Relaxed structures: Fm-3m Ir(100) on I-42d MgGeP2(001)

9 cells of Ir(100) on 2 of MgGeP2(001), with [01-1] along [110]; the film is strained by −0.1% and −0.1% in the plane and +0.1% along its normal. The learned potential PET-MAD placed the film on the substrate, for up to three pairs of terminations. DFT then relaxed up to 6 Å on each side of the interface, with the rest of the substrate held and the rest of the film rigid, and the same atoms of each slab alone.

The interface (Ge14Ir63Mg14P28), relaxed in r2SCAN+rVV10:
119
Lattice="5.7457 5.7457 0 -5.7457 5.7457 0 0 0 44.8" pbc="T T F"
P -3.961 5.027 6.936
P 1.785 5.027 6.936
Mg 2.581 3.058 8.226
Mg 2.581 8.804 8.226
Ge -5.311 5.415 8.579
Ge 0.434 5.415 8.579
P -1.265 4.212 9.614
P -1.265 9.957 9.614
P 1.267 1.48 9.719
P 1.267 7.225 9.719
Mg -2.804 5.753 10.963
Mg 2.942 5.753 10.963
Ge -0.015 2.866 11.077
Ge -0.015 8.612 11.077
P 1.465 4.161 12.328
P 1.465 9.907 12.328
P -1.438 1.596 12.376
P -1.438 7.342 12.376
Mg 0 0 13.677
Ge -2.873 2.873 13.677
Ge 2.873 2.873 13.677
Mg 0 5.746 13.677
P -1.61 4.309 15
P 4.136 4.309 15
P -4.136 7.182 15
P 1.61 7.182 15
Mg 0 2.873 16.324
Ge -2.873 5.746 16.324
Ge 2.873 5.746 16.324
Mg 0 8.619 16.324
P -4.309 4.483 17.647
P 1.436 4.483 17.647
P -1.436 7.009 17.647
P 4.309 7.009 17.647
Ge 0 0 18.971
Mg -2.873 2.873 18.971
Mg 2.873 2.873 18.971
Ge 0 5.746 18.971
P 1.228 7.233 20.239
P 1.326 1.385 20.328
P -1.324 4.37 20.321
P -1.278 10.05 20.306
Ge -0.002 2.861 21.511
Mg 2.835 5.812 21.511
Ge 0.043 8.655 21.633
Mg -2.806 5.818 21.896
P 1.197 4.415 22.804
P -1.418 1.537 22.906
P 1.468 9.827 23.007
P -1.47 7.683 23.208
Ge 2.652 8.31 24.342
Ge 2.847 3.779 24.381
Mg -0.324 11.043 24.371
Mg -0.295 3.282 24.539
P -4.088 6.913 25.084
P -0.387 7.066 25.116
Ir 1.67 7.025 26.218
Ir 3.566 5.09 26.376
Ir -0.283 1.264 26.545
Ir -2.191 3.212 26.495
Ir 1.638 3.162 26.458
Ir -0.281 5.108 26.485
Ir -2.211 6.995 26.536
Ir -0.269 8.939 26.522
Ir -4.135 5.085 26.555
Ir 1.637 5.11 28.341
Ir 3.509 6.996 28.318
Ir -0.28 3.198 28.372
Ir -2.188 5.095 28.396
Ir -4.121 7.016 28.432
Ir -0.248 7.018 28.397
Ir -2.189 8.935 28.382
Ir 1.628 8.908 28.383
Ir -0.302 10.837 28.382
Ir -0.3 1.275 30.296
Ir -2.198 3.176 30.284
Ir 1.636 3.189 30.293
Ir -4.113 5.09 30.293
Ir -0.274 5.097 30.287
Ir 3.544 5.106 30.281
Ir -2.188 7.018 30.299
Ir 1.635 7.001 30.301
Ir -0.287 8.932 30.302
Ir -0.282 3.182 32.228
Ir -2.197 5.098 32.228
Ir 1.633 5.098 32.228
Ir -4.112 7.013 32.228
Ir -0.282 7.013 32.228
Ir 3.549 7.013 32.228
Ir -2.197 8.928 32.228
Ir 1.633 8.928 32.228
Ir -0.282 10.843 32.228
Ir -0.282 1.266 34.159
Ir -2.197 3.182 34.159
Ir 1.633 3.182 34.159
Ir -4.112 5.097 34.159
Ir -0.282 5.097 34.159
Ir 3.549 5.097 34.159
Ir -2.197 7.012 34.159
Ir 1.633 7.012 34.159
Ir -0.282 8.927 34.159
Ir -0.28 3.181 36.087
Ir -2.195 5.096 36.087
Ir 1.635 5.096 36.087
Ir -4.111 7.011 36.087
Ir -0.28 7.011 36.087
Ir 3.55 7.011 36.087
Ir -2.195 8.926 36.087
Ir 1.635 8.926 36.087
Ir -0.28 10.842 36.087
Ir -0.277 1.265 37.912
Ir -2.192 3.18 37.912
Ir 1.638 3.18 37.912
Ir -4.108 5.095 37.912
Ir -0.277 5.095 37.912
Ir 3.553 5.095 37.912
Ir -2.192 7.011 37.912
Ir 1.638 7.011 37.912
Ir -0.277 8.926 37.912

The strained slab of Fm-3m Ir(100) alone (Ir63), relaxed in r2SCAN+rVV10:
63
Lattice="5.7457 5.7457 0 -5.7457 5.7457 0 0 0 25.6" pbc="T T F"
Ir -0.299 1.269 7.09
Ir -2.215 3.184 7.09
Ir 1.616 3.184 7.09
Ir -4.13 5.099 7.09
Ir -0.299 5.099 7.09
Ir 3.531 5.099 7.09
Ir -2.214 7.014 7.09
Ir 1.616 7.015 7.09
Ir -0.299 8.93 7.09
Ir -0.299 3.184 8.934
Ir -2.215 5.099 8.934
Ir 1.616 5.099 8.933
Ir -4.13 7.015 8.934
Ir -0.299 7.014 8.933
Ir 3.531 7.015 8.934
Ir -2.215 8.93 8.934
Ir 1.616 8.93 8.934
Ir -0.299 10.845 8.933
Ir -0.299 1.269 10.861
Ir -2.214 3.184 10.861
Ir 1.616 3.184 10.861
Ir -4.13 5.099 10.861
Ir -0.299 5.099 10.861
Ir 3.531 5.099 10.861
Ir -2.214 7.015 10.861
Ir 1.616 7.014 10.861
Ir -0.299 8.93 10.861
Ir -0.3 3.184 12.8
Ir -2.215 5.1 12.8
Ir 1.615 5.1 12.8
Ir -4.13 7.015 12.8
Ir -0.3 7.015 12.8
Ir 3.531 7.015 12.8
Ir -2.215 8.93 12.8
Ir 1.615 8.93 12.8
Ir -0.3 10.845 12.8
Ir -0.3 1.268 14.731
Ir -2.215 3.184 14.731
Ir 1.615 3.184 14.731
Ir -4.13 5.099 14.731
Ir -0.3 5.099 14.731
Ir 3.531 5.099 14.731
Ir -2.215 7.014 14.731
Ir 1.615 7.014 14.731
Ir -0.3 8.929 14.731
Ir -0.298 3.183 16.659
Ir -2.213 5.098 16.659
Ir 1.617 5.098 16.659
Ir -4.128 7.013 16.659
Ir -0.298 7.013 16.659
Ir 3.532 7.013 16.659
Ir -2.213 8.928 16.659
Ir 1.617 8.928 16.659
Ir -0.298 10.844 16.659
Ir -0.295 1.267 18.484
Ir -2.211 3.182 18.484
Ir 1.62 3.182 18.484
Ir -4.126 5.097 18.484
Ir -0.295 5.097 18.484
Ir 3.535 5.097 18.484
Ir -2.211 7.013 18.484
Ir 1.62 7.013 18.484
Ir -0.295 8.928 18.484
